Relaxed structures from a DFT study of Al at the Σ5 (310)[001] symmetric tilt grain boundary in fcc Cu

They can include metastable forms and reference structures, such as a clean host or a free molecule. Learned potentials proposed many of the starting structures, and made any amorphous part.

A slab (AlCu159), relaxed in r2SCAN with the first 24 atoms held:
160
Lattice="7.1513 5.6536 0 -7.1513 5.6536 0 0 0 35.08" pbc="T T F"
Cu -0.896 1.426 16.55
Cu -4.472 7.081 16.55
Cu -0.896 7.08 16.55
Cu 2.679 7.08 16.55
Cu -2.684 3.153 16.962
Cu 0.891 3.153 16.962
Cu -2.684 8.807 16.962
Cu 0.891 8.807 16.962
Cu 0.891 0.918 18.105
Cu -4.472 4.739 18.09
Cu -0.896 4.739 18.09
Cu 2.679 4.74 18.09
Cu -2.684 6.572 18.105
Cu 0.891 6.572 18.105
Cu 4.467 6.572 18.105
Cu -0.896 10.393 18.09
Cu -2.684 3.146 19.253
Cu 0.891 3.147 19.253
Cu -2.684 8.8 19.253
Cu 0.891 8.8 19.253
Cu -0.896 1.416 19.671
Cu -4.472 7.071 19.671
Cu -0.896 7.07 19.671
Cu 2.679 7.07 19.671
Cu -4.465 4.874 6.496
Cu -0.889 4.873 6.496
Cu 2.687 4.873 6.496
Cu -0.889 10.528 6.496
Cu 0.899 0.874 6.999
Cu -2.677 6.527 6.999
Cu 0.899 6.526 7
Cu 4.475 6.527 6.999
Cu -0.889 2.56 7.475
Cu 2.687 2.56 7.476
Cu -0.889 8.213 7.476
Cu 2.687 8.213 7.476
Cu -2.677 4.226 8.011
Cu 0.899 4.226 8.011
Cu 4.475 4.226 8.011
Cu 0.899 9.88 8.011
Cu -4.465 5.981 8.635
Cu -0.89 5.981 8.635
Cu 2.686 5.981 8.635
Cu 6.262 5.981 8.635
Cu 0.897 2.027 9.192
Cu -2.678 7.681 9.192
Cu 0.898 7.681 9.192
Cu 4.473 7.681 9.193
Cu -4.467 3.709 9.75
Cu -0.891 3.709 9.749
Cu 2.685 3.709 9.749
Cu -0.891 9.363 9.75
Cu -6.255 5.392 10.312
Cu -2.679 5.392 10.311
Cu 0.896 5.392 10.311
Cu 4.472 5.392 10.312
Cu -0.891 1.436 10.884
Cu -4.467 7.089 10.883
Cu -0.891 7.089 10.884
Cu 2.685 7.089 10.884
Cu -2.68 3.132 11.454
Cu 0.896 3.132 11.453
Cu -2.68 8.786 11.454
Cu 0.896 8.786 11.453
Cu -4.467 4.827 12.017
Cu -0.892 4.826 12.017
Cu 2.684 4.827 12.017
Cu -0.892 10.48 12.017
Cu 0.895 0.862 12.578
Cu -2.68 6.516 12.578
Cu 0.895 6.516 12.578
Cu 4.471 6.516 12.579
Cu -0.893 2.562 13.145
Cu 2.683 2.562 13.145
Cu -0.893 8.216 13.145
Cu 2.683 8.216 13.145
Cu -2.682 4.261 13.718
Cu 0.893 4.261 13.718
Cu 4.469 4.261 13.718
Cu 0.894 9.915 13.718
Cu -4.471 5.954 14.284
Cu -0.895 5.954 14.284
Cu 2.68 5.954 14.285
Cu 6.256 5.954 14.284
Cu 0.892 1.977 14.824
Cu -2.683 7.631 14.824
Cu 0.892 7.63 14.824
Cu 4.468 7.63 14.824
Cu -4.472 3.717 15.403
Cu -0.896 3.717 15.403
Cu 2.679 3.718 15.404
Cu -0.896 9.371 15.404
Cu -6.259 5.379 16.006
Cu -2.683 5.379 16.006
Cu 0.892 5.378 16.006
Cu 4.468 5.379 16.006
Cu -6.261 5.373 20.2
Cu -2.685 5.372 20.201
Cu 0.892 5.372 20.2
Cu 4.466 5.372 20.202
Cu -4.473 3.713 20.799
Cu -0.897 3.714 20.799
Cu 2.68 3.712 20.803
Cu -0.898 9.365 20.803
Cu 0.894 1.969 21.392
Cu -2.684 7.62 21.393
Cu 0.89 7.623 21.392
Cu 4.467 7.624 21.389
Cu -4.47 5.942 21.932
Cu -0.894 5.943 21.934
Cu 2.679 5.944 21.931
Cu 6.257 5.945 21.93
Cu 4.469 4.25 22.49
Cu -2.681 4.253 22.489
Cu 0.894 4.252 22.487
Cu 0.893 9.906 22.486
Cu -0.892 2.562 23.061
Cu 2.682 2.554 23.069
Cu -0.895 8.209 23.07
Cu 2.681 8.217 23.062
Cu 0.892 0.857 23.636
Cu -2.681 6.506 23.64
Cu 0.895 6.512 23.636
Cu 4.469 6.517 23.629
Cu -4.475 4.82 24.201
Cu -0.889 4.82 24.201
Cu 2.675 4.818 24.198
Cu -0.889 10.471 24.198
Cu -2.681 3.134 24.768
Cu 0.895 3.127 24.767
Cu -2.684 8.765 24.776
Cu 0.892 8.78 24.766
Cu -0.887 1.455 25.333
Cu -4.477 7.089 25.34
Cu -0.889 7.09 25.34
Cu 2.675 7.109 25.332
Cu -6.264 5.415 25.903
Cu -2.683 5.415 25.899
Cu 0.898 5.414 25.904
Al 4.469 5.41 25.915
Cu -4.474 3.722 26.454
Cu -0.89 3.723 26.453
Cu 2.671 3.701 26.463
Cu -0.882 9.355 26.463
Cu 0.885 1.965 27.08
Cu -2.682 7.603 27.092
Cu 0.905 7.616 27.079
Cu 4.47 7.636 27.085
Cu -4.48 5.951 27.617
Cu -0.883 5.95 27.617
Cu 2.677 5.953 27.639
Cu 6.263 5.954 27.64
Cu 4.471 4.241 28.119
Cu -2.682 4.28 28.095
Cu 0.893 4.261 28.101
Cu 0.896 9.915 28.1
Cu -0.897 2.623 28.602
Cu 2.668 2.595 28.603
Cu -0.88 8.249 28.602
Cu 2.685 8.276 28.602

A slab (AlCu159), relaxed in r2SCAN with the first 24 atoms held:
160
Lattice="7.1513 5.6536 0 -7.1513 5.6536 0 0 0 35.08" pbc="T T F"
Cu -0.896 1.426 16.55
Cu -4.472 7.081 16.55
Cu -0.896 7.08 16.55
Cu 2.679 7.08 16.55
Cu -2.684 3.153 16.962
Cu 0.891 3.153 16.962
Cu -2.684 8.807 16.962
Cu 0.891 8.807 16.962
Cu 0.891 0.918 18.105
Cu -4.472 4.739 18.09
Cu -0.896 4.739 18.09
Cu 2.679 4.74 18.09
Cu -2.684 6.572 18.105
Cu 0.891 6.572 18.105
Cu 4.467 6.572 18.105
Cu -0.896 10.393 18.09
Cu -2.684 3.146 19.253
Cu 0.891 3.147 19.253
Cu -2.684 8.8 19.253
Cu 0.891 8.8 19.253
Cu -0.896 1.416 19.671
Cu -4.472 7.071 19.671
Cu -0.896 7.07 19.671
Cu 2.679 7.07 19.671
Cu -4.465 4.874 6.495
Cu -0.889 4.873 6.495
Cu 2.687 4.873 6.496
Cu -0.889 10.527 6.495
Cu 0.899 0.873 6.999
Cu -2.677 6.527 6.999
Cu 0.899 6.526 6.999
Cu 4.475 6.527 7
Cu -0.889 2.56 7.475
Cu 2.687 2.56 7.476
Cu -0.889 8.213 7.476
Cu 2.687 8.213 7.476
Cu -2.677 4.226 8.01
Cu 0.899 4.226 8.01
Cu 4.475 4.226 8.011
Cu 0.899 9.88 8.011
Cu -4.465 5.981 8.635
Cu -0.89 5.981 8.634
Cu 2.686 5.981 8.635
Cu 6.262 5.981 8.635
Cu 0.897 2.027 9.193
Cu -2.678 7.681 9.192
Cu 0.898 7.681 9.192
Cu 4.473 7.681 9.193
Cu -4.467 3.709 9.749
Cu -0.891 3.709 9.749
Cu 2.684 3.709 9.749
Cu -0.891 9.363 9.749
Cu -6.255 5.392 10.312
Cu -2.679 5.392 10.311
Cu 0.896 5.392 10.311
Cu 4.472 5.392 10.312
Cu -0.891 1.436 10.883
Cu -4.467 7.089 10.884
Cu -0.891 7.089 10.883
Cu 2.684 7.089 10.884
Cu -2.68 3.132 11.454
Cu 0.896 3.132 11.453
Cu -2.68 8.785 11.453
Cu 0.896 8.785 11.453
Cu -4.467 4.827 12.017
Cu -0.892 4.826 12.017
Cu 2.684 4.826 12.016
Cu -0.892 10.48 12.017
Cu 0.895 0.862 12.578
Cu -2.68 6.516 12.578
Cu 0.895 6.515 12.578
Cu 4.471 6.516 12.578
Cu -0.893 2.562 13.145
Cu 2.683 2.562 13.145
Cu -0.893 8.216 13.145
Cu 2.683 8.216 13.145
Cu -2.682 4.261 13.719
Cu 0.894 4.261 13.718
Cu 4.469 4.261 13.718
Cu 0.893 9.915 13.718
Cu -4.471 5.954 14.284
Cu -0.895 5.954 14.285
Cu 2.68 5.954 14.284
Cu 6.256 5.954 14.284
Cu 0.892 1.977 14.824
Cu -2.683 7.631 14.824
Cu 0.892 7.631 14.824
Cu 4.468 7.631 14.824
Cu -4.472 3.717 15.403
Cu -0.896 3.717 15.403
Cu 2.68 3.717 15.403
Cu -0.896 9.371 15.404
Cu -6.259 5.379 16.006
Cu -2.684 5.379 16.006
Cu 0.892 5.378 16.006
Cu 4.468 5.379 16.006
Cu -6.259 5.372 20.202
Cu -2.684 5.373 20.201
Cu 0.89 5.373 20.201
Cu 4.465 5.372 20.202
Cu -4.472 3.712 20.801
Cu -0.897 3.711 20.802
Cu 2.679 3.712 20.802
Cu -0.897 9.367 20.8
Cu 0.892 1.969 21.393
Cu -2.683 7.622 21.392
Cu 0.891 7.623 21.392
Cu 4.467 7.622 21.392
Cu -4.47 5.943 21.93
Cu -0.895 5.942 21.933
Cu 2.679 5.944 21.931
Cu 6.256 5.946 21.927
Cu -2.683 4.253 22.489
Cu 0.895 4.254 22.49
Cu 4.469 4.254 22.491
Cu 0.893 9.907 22.49
Cu -0.893 2.557 23.067
Cu 2.682 2.557 23.065
Cu -0.895 8.211 23.065
Cu 2.681 8.212 23.065
Cu 0.896 0.858 23.636
Cu -2.684 6.508 23.637
Cu 0.894 6.509 23.637
Cu 4.469 6.513 23.637
Cu -4.472 4.82 24.198
Cu -0.895 4.815 24.199
Cu 2.683 4.821 24.197
Cu -0.894 10.483 24.192
Cu -2.686 3.125 24.767
Cu 0.898 3.125 24.767
Cu -2.689 8.776 24.771
Cu 0.899 8.776 24.771
Cu -0.894 1.449 25.336
Cu -4.469 7.095 25.336
Cu -0.896 7.081 25.339
Cu 2.681 7.095 25.335
Cu -6.251 5.424 25.904
Cu -2.691 5.408 25.895
Cu 0.899 5.407 25.896
Cu 4.461 5.423 25.904
Cu -0.895 3.718 26.449
Cu -4.472 3.714 26.456
Cu 2.684 3.714 26.457
Al -0.894 9.366 26.463
Cu 0.895 1.972 27.078
Cu -2.693 7.598 27.093
Cu 0.906 7.599 27.093
Cu 4.47 7.626 27.077
Cu -0.893 5.943 27.618
Cu -4.477 5.952 27.62
Cu 2.689 5.953 27.619
Cu 6.257 5.968 27.631
Cu -2.688 4.271 28.09
Cu 0.9 4.27 28.09
Cu 4.459 4.261 28.116
Cu 0.905 9.916 28.116
Cu -0.894 2.629 28.596
Cu 2.673 2.604 28.605
Cu -0.894 8.248 28.615
Cu 2.69 8.259 28.604

A slab (AlCu159), relaxed in r2SCAN with the first 24 atoms held:
160
Lattice="7.1513 5.6536 0 -7.1513 5.6536 0 0 0 35.08" pbc="T T F"
Cu -0.896 1.426 16.55
Cu -4.472 7.081 16.55
Cu -0.896 7.08 16.55
Cu 2.679 7.08 16.55
Cu -2.684 3.153 16.962
Cu 0.891 3.153 16.962
Cu -2.684 8.807 16.962
Cu 0.891 8.807 16.962
Cu 0.891 0.918 18.105
Cu -4.472 4.739 18.09
Cu -0.896 4.739 18.09
Cu 2.679 4.74 18.09
Cu -2.684 6.572 18.105
Cu 0.891 6.572 18.105
Cu 4.467 6.572 18.105
Cu -0.896 10.393 18.09
Cu -2.684 3.146 19.253
Cu 0.891 3.147 19.253
Cu -2.684 8.8 19.253
Cu 0.891 8.8 19.253
Cu -0.896 1.416 19.671
Cu -4.472 7.071 19.671
Cu -0.896 7.07 19.671
Cu 2.679 7.07 19.671
Cu -4.465 4.874 6.497
Cu -0.89 4.874 6.496
Cu 2.687 4.874 6.498
Cu -0.889 10.528 6.497
Cu 0.899 0.874 7.001
Cu -2.677 6.527 7
Cu 0.899 6.527 7
Cu 4.475 6.527 7.001
Cu -0.889 2.56 7.477
Cu 2.686 2.56 7.477
Cu -0.889 8.214 7.477
Cu 2.686 8.214 7.477
Cu -2.677 4.226 8.012
Cu 0.898 4.226 8.011
Cu 4.475 4.227 8.012
Cu 0.899 9.88 8.012
Cu -4.466 5.981 8.636
Cu -0.89 5.981 8.635
Cu 2.686 5.981 8.636
Cu 6.261 5.981 8.636
Cu 0.897 2.028 9.194
Cu -2.678 7.681 9.193
Cu 0.897 7.681 9.193
Cu 4.473 7.681 9.194
Cu -4.467 3.709 9.75
Cu 2.684 3.709 9.75
Cu -0.891 3.71 9.751
Cu -0.891 9.363 9.75
Cu -6.255 5.392 10.312
Cu -2.679 5.392 10.312
Cu 0.896 5.393 10.312
Cu 4.472 5.392 10.312
Cu -0.891 1.436 10.884
Cu -4.467 7.09 10.885
Cu -0.891 7.089 10.884
Cu 2.684 7.09 10.885
Cu -2.68 3.133 11.455
Cu 0.896 3.133 11.454
Cu -2.68 8.786 11.454
Cu 0.896 8.786 11.454
Cu -4.468 4.827 12.017
Cu -0.892 4.827 12.018
Cu 2.684 4.827 12.016
Cu -0.892 10.481 12.017
Cu 0.895 0.863 12.578
Cu -2.68 6.516 12.579
Cu 0.895 6.516 12.579
Cu 4.471 6.516 12.578
Cu -0.893 2.562 13.144
Cu 2.683 2.563 13.145
Cu -0.893 8.217 13.146
Cu 2.682 8.216 13.145
Cu -2.683 4.262 13.719
Cu 0.894 4.262 13.719
Cu 4.469 4.262 13.718
Cu 0.893 9.915 13.718
Cu -4.471 5.955 14.284
Cu -0.895 5.955 14.285
Cu 2.68 5.954 14.284
Cu 6.256 5.954 14.284
Cu 0.892 1.978 14.823
Cu -2.683 7.631 14.825
Cu 0.892 7.631 14.825
Cu 4.468 7.631 14.823
Cu -4.472 3.717 15.404
Cu -0.896 3.717 15.402
Cu 2.679 3.718 15.404
Cu -0.896 9.372 15.405
Cu -6.259 5.379 16.006
Cu -2.684 5.379 16.006
Cu 0.892 5.379 16.006
Cu 4.468 5.379 16.006
Cu -6.258 5.372 20.203
Cu -2.685 5.373 20.2
Cu 0.891 5.373 20.201
Cu 4.465 5.372 20.204
Cu -4.472 3.711 20.804
Cu -0.897 3.712 20.8
Cu 2.679 3.711 20.805
Cu -0.896 9.366 20.803
Cu 0.893 1.97 21.394
Cu -2.683 7.622 21.391
Cu 0.89 7.623 21.391
Cu 4.467 7.624 21.395
Cu -4.469 5.945 21.931
Cu -0.895 5.944 21.932
Cu 2.679 5.946 21.931
Cu 6.257 5.949 21.921
Cu -2.68 4.255 22.488
Cu 0.892 4.255 22.487
Cu 4.469 4.252 22.491
Cu 0.895 9.906 22.491
Cu -0.893 2.56 23.068
Cu 2.684 2.557 23.07
Cu -0.894 8.213 23.07
Cu 2.68 8.212 23.069
Cu 0.894 0.857 23.636
Cu -2.678 6.513 23.639
Cu 0.89 6.513 23.638
Cu 4.47 6.511 23.635
Cu -4.467 4.82 24.191
Cu -0.894 4.821 24.2
Cu 2.679 4.82 24.192
Cu -0.893 10.484 24.174
Cu -2.681 3.122 24.763
Cu 0.894 3.122 24.764
Cu -2.684 8.778 24.77
Cu 0.897 8.778 24.771
Cu -0.893 1.435 25.336
Cu -4.471 7.089 25.331
Cu -0.893 7.096 25.347
Cu 2.685 7.089 25.331
Cu -6.253 5.41 25.892
Cu -2.683 5.404 25.892
Cu 0.895 5.404 25.891
Cu 4.467 5.41 25.892
Cu -4.467 3.709 26.442
Cu -0.893 3.707 26.443
Cu 2.683 3.71 26.441
Cu -0.892 9.386 26.41
Cu 0.901 1.953 27.073
Cu -2.684 7.605 27.073
Cu 0.902 7.604 27.073
Cu 4.468 7.607 27.073
Cu -4.467 5.942 27.605
Cu -0.891 5.939 27.625
Cu 2.684 5.942 27.604
Cu 6.26 5.942 27.616
Cu -2.682 4.252 28.081
Cu 0.899 4.253 28.08
Cu 4.473 4.257 28.088
Cu 0.896 9.911 28.089
Cu -0.891 2.603 28.581
Cu 2.687 2.607 28.588
Al -0.891 8.256 28.635
Cu 2.68 8.259 28.588
